Relaxed structures from a DFT study of SiCl4 adsorbed on α-quartz SiO2(0001) with 9.7 F per nm²

They can include metastable forms and reference structures, such as a clean host or a free molecule. Learned potentials proposed many of the starting structures, and made any amorphous part.

A slab (Cl4F14H14O70Si36), relaxed in r2SCAN+rVV10 with the first 56 atoms held:
138
Lattice="12.8783 0 0 -6.4392 11.153 0 0 0 31" pbc="T T F"
O 4.898 0.035 5
H 0.004 0.703 5.009
O 0.299 1.628 5
H 8.283 2.296 5.009
O 8.578 3.221 5
H 3.683 3.89 5.009
O 3.978 4.815 5
H -0.916 5.483 5.009
O -0.621 6.408 5
H 7.363 7.076 5.009
O 7.658 8.001 5
H 2.764 8.669 5.009
O 3.058 9.595 5
H -1.836 10.263 5.009
H 6.634 0.006 5.192
H 2.035 1.599 5.192
H 10.314 3.192 5.192
H 5.714 4.786 5.192
H 1.115 6.379 5.192
H -3.485 7.972 5.192
H 4.794 9.565 5.192
O 7.541 0.274 5.441
O 2.942 1.867 5.441
O -1.658 3.46 5.441
O 6.621 5.053 5.441
O 2.022 6.647 5.441
O -2.578 8.24 5.441
O 5.701 9.833 5.441
Si 4.106 0.968 6.098
Si -0.493 2.562 6.098
Si 7.786 4.155 6.098
Si 3.187 5.748 6.098
Si -1.413 7.341 6.098
Si 6.866 8.935 6.098
Si 2.267 10.528 6.098
O 9.677 0.513 6.697
O 5.077 2.107 6.697
O 0.478 3.7 6.697
O 8.757 5.293 6.697
O 4.157 6.887 6.697
O -0.442 8.48 6.697
O -5.042 10.073 6.697
O -0.869 1.538 7.291
O 7.41 3.131 7.291
O 2.81 4.724 7.291
O -1.789 6.317 7.291
O 6.49 7.911 7.291
O 1.891 9.504 7.291
O -2.709 11.097 7.291
Si 10.744 0.739 7.89
Si 6.144 2.333 7.89
Si 1.545 3.926 7.89
Si -3.054 5.519 7.89
Si 5.224 7.113 7.89
Si 0.625 8.706 7.89
Si -3.974 10.299 7.89
O 6.64 0.922 8.491
O 2.038 2.513 8.491
O 10.317 4.106 8.489
O 5.713 5.702 8.495
O 1.122 7.296 8.492
O -3.468 8.887 8.481
O 4.796 10.481 8.495
O 10.041 1.575 9.083
O 5.447 3.171 9.087
O 0.849 4.762 9.085
O 9.127 6.355 9.085
O 4.525 7.95 9.086
O -0.073 9.544 9.085
O -4.67 11.13 9.088
Si 1.712 1.474 9.686
Si 9.991 3.07 9.686
Si 5.393 4.665 9.694
Si 0.796 6.257 9.688
Si -3.798 7.853 9.679
Si 4.472 9.443 9.692
Si -0.124 11.039 9.688
O 4.85 0.153 10.305
O 0.24 1.724 10.293
O 8.528 3.336 10.309
O 3.932 4.927 10.324
O -0.674 6.515 10.296
O 7.612 8.13 10.281
O 3.009 9.704 10.318
O 7.406 0.081 10.865
O 2.798 1.668 10.867
O -1.795 3.261 10.861
O 6.488 4.863 10.867
O 1.882 6.451 10.87
O -2.714 8.044 10.862
O 5.565 9.635 10.868
Si 4.109 0.969 11.49
Si -0.487 2.553 11.477
Si 7.793 4.157 11.494
Si 3.189 5.752 11.503
Si -1.404 7.339 11.481
Si 6.879 8.932 11.478
Si 2.272 10.532 11.496
O 9.692 0.513 12.096
O 5.08 2.107 12.098
O 0.506 3.683 12.057
O 8.772 5.286 12.103
O 4.16 6.889 12.11
O -0.418 8.47 12.072
O -5.028 10.063 12.096
O -0.865 1.558 12.689
O 7.404 3.152 12.693
O 2.796 4.756 12.71
O -1.782 6.336 12.686
O 6.513 7.899 12.66
O 1.88 9.54 12.707
O -2.708 11.112 12.689
Si 10.813 0.656 13.244
Si 6.198 2.258 13.248
Si 1.591 3.845 13.237
Si -2.979 5.433 13.245
Si 5.298 7.035 13.241
Si 0.669 8.645 13.248
Si -3.907 10.21 13.244
F 10.471 4.021 13.636
F -3.336 8.798 13.639
F 4.945 10.396 13.635
F 6.766 0.848 13.651
F 2.168 2.443 13.656
F 5.84 5.618 13.657
F 1.242 7.243 13.678
F 10.186 1.274 14.534
F 5.565 2.889 14.53
F 0.896 4.46 14.492
F 9.28 6.056 14.537
F 4.71 7.711 14.519
F -0.02 9.29 14.493
F -4.537 10.834 14.53
Cl 3.174 5.618 16.459
Cl 2.51 8.862 16.534
Cl 0.045 6.676 16.777
Si 1.974 7.046 17.25
Cl 2.181 7.039 19.26

A slab (Cl4F14H14O70Si36), relaxed in r2SCAN+rVV10 with the first 56 atoms held:
138
Lattice="12.8783 0 0 -6.4392 11.153 0 0 0 31" pbc="T T F"
O 4.898 0.035 5
H 0.004 0.703 5.009
O 0.299 1.628 5
H 8.283 2.296 5.009
O 8.578 3.221 5
H 3.683 3.89 5.009
O 3.978 4.815 5
H -0.916 5.483 5.009
O -0.621 6.408 5
H 7.363 7.076 5.009
O 7.658 8.001 5
H 2.764 8.669 5.009
O 3.058 9.595 5
H -1.836 10.263 5.009
H 6.634 0.006 5.192
H 2.035 1.599 5.192
H 10.314 3.192 5.192
H 5.714 4.786 5.192
H 1.115 6.379 5.192
H -3.485 7.972 5.192
H 4.794 9.565 5.192
O 7.541 0.274 5.441
O 2.942 1.867 5.441
O -1.658 3.46 5.441
O 6.621 5.053 5.441
O 2.022 6.647 5.441
O -2.578 8.24 5.441
O 5.701 9.833 5.441
Si 4.106 0.968 6.098
Si -0.493 2.562 6.098
Si 7.786 4.155 6.098
Si 3.187 5.748 6.098
Si -1.413 7.341 6.098
Si 6.866 8.935 6.098
Si 2.267 10.528 6.098
O 9.677 0.513 6.697
O 5.077 2.107 6.697
O 0.478 3.7 6.697
O 8.757 5.293 6.697
O 4.157 6.887 6.697
O -0.442 8.48 6.697
O -5.042 10.073 6.697
O -0.869 1.538 7.291
O 7.41 3.131 7.291
O 2.81 4.724 7.291
O -1.789 6.317 7.291
O 6.49 7.911 7.291
O 1.891 9.504 7.291
O -2.709 11.097 7.291
Si 10.744 0.739 7.89
Si 6.144 2.333 7.89
Si 1.545 3.926 7.89
Si -3.054 5.519 7.89
Si 5.224 7.113 7.89
Si 0.625 8.706 7.89
Si -3.974 10.299 7.89
O 6.638 0.922 8.495
O 2.04 2.514 8.488
O 10.318 4.107 8.491
O 5.722 5.702 8.491
O 1.118 7.294 8.49
O -3.478 8.889 8.493
O 4.802 10.48 8.488
O 10.047 1.575 9.087
O 5.445 3.17 9.085
O 0.847 4.762 9.086
O 9.128 6.355 9.086
O 4.523 7.948 9.084
O -0.071 9.543 9.087
O -4.674 11.136 9.084
Si 1.716 1.478 9.686
Si 9.994 3.07 9.688
Si 5.396 4.665 9.687
Si 0.794 6.257 9.688
Si -3.805 7.85 9.688
Si 4.474 9.444 9.684
Si -0.125 11.037 9.692
O 4.851 0.145 10.314
O 0.253 1.746 10.306
O 8.529 3.333 10.307
O 3.93 4.932 10.302
O -0.671 6.523 10.307
O 7.604 8.108 10.298
O 3.008 9.713 10.298
O 7.404 0.076 10.871
O 2.81 1.672 10.859
O -1.794 3.265 10.867
O 6.484 4.854 10.867
O 1.886 6.453 10.864
O -2.72 8.042 10.872
O 5.561 9.635 10.863
Si 4.11 0.967 11.495
Si -0.486 2.563 11.491
Si 7.791 4.15 11.492
Si 3.194 5.75 11.488
Si -1.41 7.339 11.493
Si 6.871 8.931 11.483
Si 2.275 10.525 11.489
O 9.689 0.502 12.102
O 5.085 2.1 12.104
O 0.486 3.699 12.101
O 8.765 5.284 12.101
O 4.17 6.884 12.095
O -0.434 8.471 12.104
O -5.025 10.065 12.074
O -0.867 1.552 12.689
O 7.409 3.141 12.691
O 2.814 4.741 12.687
O -1.793 6.332 12.693
O 6.492 7.929 12.688
O 1.897 9.507 12.683
O -2.72 11.117 12.695
Si 10.812 0.652 13.247
Si 1.624 3.825 13.235
Si -2.994 5.433 13.249
Si 5.29 7.03 13.243
Si 0.7 8.604 13.239
Si -3.936 10.237 13.249
Si 6.204 2.25 13.253
F 2.202 2.405 13.584
F 10.454 4.022 13.648
F 5.858 5.618 13.639
F 1.266 7.187 13.622
F 4.945 10.393 13.642
F 6.77 0.839 13.658
F -3.381 8.836 13.696
F 10.185 1.277 14.534
F 5.578 2.892 14.533
F 1.015 4.417 14.546
F 9.255 6.063 14.533
F 4.661 7.655 14.529
F 0.091 9.221 14.539
F -4.625 10.896 14.489
Cl -1.788 11.133 16.116
Cl 2.443 2.343 16.85
Si 3.316 0.637 17.494
Cl -4.531 10.374 17.798
Cl 4.294 0.998 19.226

A slab (Cl4F14H14O70Si36), relaxed in r2SCAN+rVV10 with the first 56 atoms held:
138
Lattice="12.8783 0 0 -6.4392 11.153 0 0 0 31" pbc="T T F"
O 4.898 0.035 5
H 0.004 0.703 5.009
O 0.299 1.628 5
H 8.283 2.296 5.009
O 8.578 3.221 5
H 3.683 3.89 5.009
O 3.978 4.815 5
H -0.916 5.483 5.009
O -0.621 6.408 5
H 7.363 7.076 5.009
O 7.658 8.001 5
H 2.764 8.669 5.009
O 3.058 9.595 5
H -1.836 10.263 5.009
H 6.634 0.006 5.192
H 2.035 1.599 5.192
H 10.314 3.192 5.192
H 5.714 4.786 5.192
H 1.115 6.379 5.192
H -3.485 7.972 5.192
H 4.794 9.565 5.192
O 7.541 0.274 5.441
O 2.942 1.867 5.441
O -1.658 3.46 5.441
O 6.621 5.053 5.441
O 2.022 6.647 5.441
O -2.578 8.24 5.441
O 5.701 9.833 5.441
Si 4.106 0.968 6.098
Si -0.493 2.562 6.098
Si 7.786 4.155 6.098
Si 3.187 5.748 6.098
Si -1.413 7.341 6.098
Si 6.866 8.935 6.098
Si 2.267 10.528 6.098
O 9.677 0.513 6.697
O 5.077 2.107 6.697
O 0.478 3.7 6.697
O 8.757 5.293 6.697
O 4.157 6.887 6.697
O -0.442 8.48 6.697
O -5.042 10.073 6.697
O -0.869 1.538 7.291
O 7.41 3.131 7.291
O 2.81 4.724 7.291
O -1.789 6.317 7.291
O 6.49 7.911 7.291
O 1.891 9.504 7.291
O -2.709 11.097 7.291
Si 10.744 0.739 7.89
Si 6.144 2.333 7.89
Si 1.545 3.926 7.89
Si -3.054 5.519 7.89
Si 5.224 7.113 7.89
Si 0.625 8.706 7.89
Si -3.974 10.299 7.89
O 6.639 0.922 8.494
O 2.041 2.514 8.488
O 10.32 4.106 8.488
O 5.722 5.702 8.489
O 1.118 7.294 8.49
O -3.478 8.888 8.493
O 4.803 10.48 8.488
O 10.045 1.574 9.086
O 5.445 3.17 9.085
O 0.846 4.761 9.086
O 9.129 6.355 9.087
O 4.524 7.948 9.085
O -0.071 9.543 9.087
O -4.674 11.136 9.084
Si 1.716 1.478 9.685
Si 9.992 3.07 9.684
Si 5.394 4.665 9.685
Si 0.793 6.257 9.687
Si -3.805 7.85 9.688
Si 4.474 9.444 9.684
Si -0.124 11.037 9.691
O 4.851 0.147 10.311
O 0.252 1.748 10.303
O 8.525 3.336 10.296
O 3.927 4.932 10.297
O -0.673 6.521 10.305
O 7.605 8.11 10.299
O 3.008 9.711 10.296
O 7.405 0.077 10.869
O 2.809 1.673 10.859
O -1.8 3.264 10.865
O 6.48 4.855 10.867
O 1.883 6.451 10.864
O -2.719 8.043 10.871
O 5.561 9.634 10.864
Si 4.111 0.966 11.493
Si -0.489 2.564 11.487
Si 7.79 4.15 11.486
Si 3.192 5.747 11.486
Si -1.41 7.339 11.491
Si 6.871 8.93 11.485
Si 2.275 10.524 11.487
O 9.691 0.501 12.098
O 5.085 2.098 12.105
O 0.479 3.705 12.095
O 8.767 5.283 12.092
O 4.168 6.878 12.095
O -0.431 8.469 12.1
O -5.03 10.063 12.082
O -0.867 1.554 12.686
O 7.413 3.138 12.682
O 2.814 4.734 12.682
O -1.793 6.332 12.692
O 6.491 7.923 12.686
O 1.899 9.507 12.681
O -2.719 11.112 12.69
Si 10.814 0.651 13.244
Si 6.209 2.247 13.248
Si 1.617 3.825 13.23
Si -2.996 5.432 13.244
Si 5.289 7.025 13.242
Si 0.702 8.603 13.237
Si -3.935 10.237 13.251
F 6.777 0.835 13.648
F 2.183 2.4 13.579
F 10.452 4.021 13.643
F 5.857 5.613 13.64
F 1.269 7.186 13.619
F 4.947 10.394 13.639
F -3.38 8.835 13.698
F 10.185 1.276 14.53
F 5.593 2.891 14.531
F 1.01 4.424 14.539
F 9.25 6.059 14.526
F 4.66 7.652 14.527
F 0.091 9.218 14.536
F -4.611 10.901 14.495
Cl 4.692 0.013 16.114
Cl 2.7 2.572 16.807
Si 3.44 0.819 17.49
Cl -4.514 10.689 17.857
Cl 4.472 1.15 19.197

A slab (Cl4F14H14O70Si36), relaxed in r2SCAN+rVV10 with the first 56 atoms held:
138
Lattice="12.8783 0 0 -6.4392 11.153 0 0 0 31" pbc="T T F"
O 4.898 0.035 5
H 0.004 0.703 5.009
O 0.299 1.628 5
H 8.283 2.296 5.009
O 8.578 3.221 5
H 3.683 3.89 5.009
O 3.978 4.815 5
H -0.916 5.483 5.009
O -0.621 6.408 5
H 7.363 7.076 5.009
O 7.658 8.001 5
H 2.764 8.669 5.009
O 3.058 9.595 5
H -1.836 10.263 5.009
H 6.634 0.006 5.192
H 2.035 1.599 5.192
H 10.314 3.192 5.192
H 5.714 4.786 5.192
H 1.115 6.379 5.192
H -3.485 7.972 5.192
H 4.794 9.565 5.192
O 7.541 0.274 5.441
O 2.942 1.867 5.441
O -1.658 3.46 5.441
O 6.621 5.053 5.441
O 2.022 6.647 5.441
O -2.578 8.24 5.441
O 5.701 9.833 5.441
Si 4.106 0.968 6.098
Si -0.493 2.562 6.098
Si 7.786 4.155 6.098
Si 3.187 5.748 6.098
Si -1.413 7.341 6.098
Si 6.866 8.935 6.098
Si 2.267 10.528 6.098
O 9.677 0.513 6.697
O 5.077 2.107 6.697
O 0.478 3.7 6.697
O 8.757 5.293 6.697
O 4.157 6.887 6.697
O -0.442 8.48 6.697
O -5.042 10.073 6.697
O -0.869 1.538 7.291
O 7.41 3.131 7.291
O 2.81 4.724 7.291
O -1.789 6.317 7.291
O 6.49 7.911 7.291
O 1.891 9.504 7.291
O -2.709 11.097 7.291
Si 10.744 0.739 7.89
Si 6.144 2.333 7.89
Si 1.545 3.926 7.89
Si -3.054 5.519 7.89
Si 5.224 7.113 7.89
Si 0.625 8.706 7.89
Si -3.974 10.299 7.89
O 6.638 0.921 8.49
O 2.04 2.514 8.489
O 10.324 4.108 8.488
O 5.72 5.701 8.49
O 1.12 7.295 8.492
O -3.479 8.887 8.491
O 4.801 10.481 8.49
O 10.046 1.575 9.086
O 5.446 3.169 9.086
O 0.847 4.762 9.086
O 9.127 6.354 9.086
O 4.525 7.948 9.085
O -0.076 9.543 9.085
O -4.673 11.135 9.085
Si 1.713 1.477 9.686
Si 9.995 3.072 9.685
Si 5.393 4.665 9.687
Si 0.793 6.257 9.687
Si -3.806 7.849 9.686
Si 4.474 9.444 9.687
Si -0.126 11.038 9.688
O 4.851 0.154 10.31
O 0.246 1.742 10.3
O 8.528 3.341 10.294
O 3.927 4.93 10.302
O -0.674 6.521 10.301
O 7.604 8.109 10.297
O 3.009 9.709 10.303
O 7.406 0.077 10.862
O 2.8 1.672 10.866
O -1.797 3.263 10.867
O 6.482 4.857 10.866
O 1.881 6.45 10.867
O -2.719 8.042 10.868
O 5.563 9.635 10.866
Si 4.108 0.972 11.493
Si -0.488 2.558 11.488
Si 7.792 4.152 11.484
Si 3.19 5.746 11.489
Si -1.41 7.338 11.488
Si 6.871 8.928 11.485
Si 2.272 10.526 11.488
O 9.686 0.505 12.099
O 5.074 2.113 12.103
O 0.488 3.689 12.097
O 8.766 5.284 12.096
O 4.166 6.879 12.097
O -0.432 8.47 12.093
O -5.026 10.058 12.085
O -0.868 1.547 12.686
O 7.416 3.133 12.675
O 2.81 4.736 12.687
O -1.79 6.329 12.687
O 6.491 7.92 12.685
O 1.891 9.514 12.685
O -2.715 11.116 12.691
Si 10.81 0.649 13.244
Si 6.213 2.238 13.236
Si 1.609 3.838 13.245
Si -2.992 5.431 13.244
Si 5.289 7.023 13.242
Si 0.69 8.615 13.239
Si -3.917 10.216 13.243
F 6.77 0.811 13.592
F 2.178 2.427 13.645
F 10.455 4.019 13.641
F 5.855 5.609 13.636
F 1.256 7.203 13.637
F 4.937 10.39 13.641
F -3.347 8.81 13.656
F 10.186 1.278 14.532
F 5.618 2.862 14.537
F 0.979 4.466 14.529
F 9.259 6.059 14.529
F 4.664 7.649 14.53
F 0.06 9.241 14.525
F -4.574 10.85 14.511
Cl 4.514 0.202 16.218
Cl 7.795 0.486 16.632
Si -0.371 11.001 17.469
Cl -0.252 9.021 17.858
Cl 5.754 0.857 19.192
